Relaxed structures: Al0.0625Ga0.9375N/Al0.6875Ga0.3125N on Al0.6875Ga0.3125N(10−10)

Each layer is strained to the substrate's lattice, and an alloy is one quasirandom cell.

Bulk Al0.0625Ga0.9375N, strained in its (10-10) plane (1 Al, 15 Ga and 16 N atoms), relaxed in r2SCAN+rVV10:
32
Lattice="10.072 0 0 0 6.254 0 0 -3.127 5.5789" pbc="T T T"
N 0.665 1.53 0.935
Ga 3.751 1.557 0.928
N 5.677 1.562 0.915
Ga 8.808 1.56 0.924
N 0.665 4.725 0.934
Ga 3.751 4.696 0.928
N 5.677 4.693 0.915
Ga 8.808 4.692 0.924
Al 1.241 0 1.862
N 3.11 0 1.875
Ga 6.279 0.001 1.866
N 8.2 -0.001 1.875
Ga 1.241 3.127 1.866
N 3.165 3.127 1.877
Ga 6.278 3.128 1.864
N 8.205 3.126 1.872
N 0.666 0 3.661
Ga 3.75 0 3.706
N 5.676 0.001 3.701
Ga 8.808 -0.001 3.709
N 0.644 3.127 3.705
Ga 3.761 3.127 3.714
N 5.686 3.128 3.704
Ga 8.795 3.126 3.713
Ga 1.241 -1.56 4.656
N 3.164 -1.563 4.666
Ga 6.278 -1.56 4.657
N 8.205 -1.561 4.666
Ga 1.24 1.561 4.656
N 3.164 1.563 4.666
Ga 6.278 1.562 4.656
N 8.205 1.559 4.666

A superlattice of the two layers (24 Al, 40 Ga and 64 N atoms), relaxed in r2SCAN:
128
Lattice="10.072 0 0 0 6.254 0 0 0 21.9868" pbc="T T T"
N 0.689 1.523 0.894
Ga 3.755 1.555 0.908
N 5.688 1.559 0.87
Ga 8.816 1.553 0.919
N 0.666 4.727 0.948
Ga 3.769 4.698 0.924
N 5.7 4.693 0.877
Ga 8.801 4.698 0.927
Ga 6.283 0.003 1.847
Ga 6.283 3.122 1.84
Al 1.248 0.005 1.86
N 3.12 0 1.867
N 8.207 0.004 1.884
Ga 1.247 3.12 1.854
N 3.175 3.125 1.865
N 8.215 3.121 1.865
N 0.676 0.003 3.657
Ga 3.758 0 3.701
N 5.683 0 3.687
Ga 8.817 0 3.711
N 0.653 3.124 3.696
Ga 3.77 3.126 3.706
N 5.696 3.126 3.687
Ga 8.802 3.125 3.707
Ga 6.285 1.561 4.646
Ga 1.249 4.692 4.647
Ga 6.285 4.692 4.646
Ga 1.249 1.561 4.652
N 3.173 1.563 4.66
N 8.213 1.56 4.662
N 3.173 4.69 4.662
N 8.214 4.692 4.661
N 0.674 1.597 6.508
Ga 3.76 1.569 6.502
N 5.685 1.565 6.488
Ga 8.815 1.566 6.497
N 0.676 4.657 6.508
Ga 3.758 4.685 6.507
N 5.685 4.689 6.489
Ga 8.816 4.688 6.497
Ga 1.25 0.001 7.442
Ga 6.286 0 7.442
N 8.215 0 7.443
Al 1.251 3.126 7.433
Ga 6.287 3.126 7.442
N 8.208 3.127 7.443
N 3.174 0.003 7.458
N 3.119 3.124 7.453
N 0.678 3.122 9.229
N 0.656 0.006 9.285
Ga 3.769 0.008 9.299
N 5.695 0.001 9.287
Ga 8.802 0.004 9.285
Ga 3.757 3.12 9.285
N 5.683 3.126 9.28
Ga 8.817 3.124 9.273
Ga 1.26 1.571 10.236
N 8.206 1.571 10.229
Ga 1.247 4.684 10.223
N 3.173 4.69 10.234
Ga 6.284 4.686 10.24
N 8.215 4.683 10.222
N 3.193 1.566 10.289
Ga 6.273 1.568 10.252
N 0.675 1.567 12.099
Al 3.758 1.567 12.081
N 5.648 1.568 12.106
Ga 8.801 1.571 12.063
N 0.681 4.689 12.088
Ga 3.76 4.686 12.071
N 5.704 4.686 12.1
Ga 8.799 4.684 12.061
N 3.149 0.034 12.992
Al 6.25 0.005 12.981
N 8.128 0.002 12.952
Al 1.25 3.13 12.98
N 3.138 3.093 12.999
Al 6.263 3.123 12.989
N 8.149 3.126 13.008
Al 1.262 6.253 12.965
Al 3.767 3.134 14.774
N 5.657 3.129 14.781
Al 8.782 3.133 14.773
N 0.608 3.17 14.755
N 0.666 6.215 14.751
Al 3.765 6.247 14.773
Ga 8.786 6.248 14.766
N 5.663 6.252 14.781
N 3.199 1.565 15.635
Ga 1.251 1.571 15.666
Al 6.26 1.566 15.67
N 8.157 1.597 15.651
Al 1.258 4.686 15.674
N 3.162 4.688 15.673
Al 6.247 4.688 15.679
N 8.139 4.657 15.658
N 0.674 1.566 17.52
Ga 3.77 1.561 17.487
N 5.721 1.561 17.481
Ga 8.786 1.563 17.485
N 0.689 4.69 17.477
Al 3.754 4.692 17.476
N 5.653 4.693 17.479
Ga 8.799 4.692 17.478
Al 1.26 3.133 18.386
Al 6.249 3.135 18.382
N 8.13 3.133 18.388
N 3.151 3.165 18.4
N 3.141 6.216 18.401
Al 6.261 6.246 18.383
N 8.15 6.248 18.424
Al 1.248 6.25 18.388
N 0.606 0.036 20.162
Al 3.769 0.001 20.176
N 5.66 0.002 20.177
Al 8.784 0.002 20.19
N 0.665 3.095 20.173
Al 3.767 3.126 20.182
N 5.665 3.125 20.184
Ga 8.788 3.125 20.198
N 3.142 1.56 21.038
N 8.149 1.525 21.084
Al 1.251 1.553 21.08
Al 6.263 1.559 21.069
Ga 1.254 4.703 21.089
N 3.2 4.694 21.053
Al 6.262 4.695 21.071
N 8.155 4.729 21.084
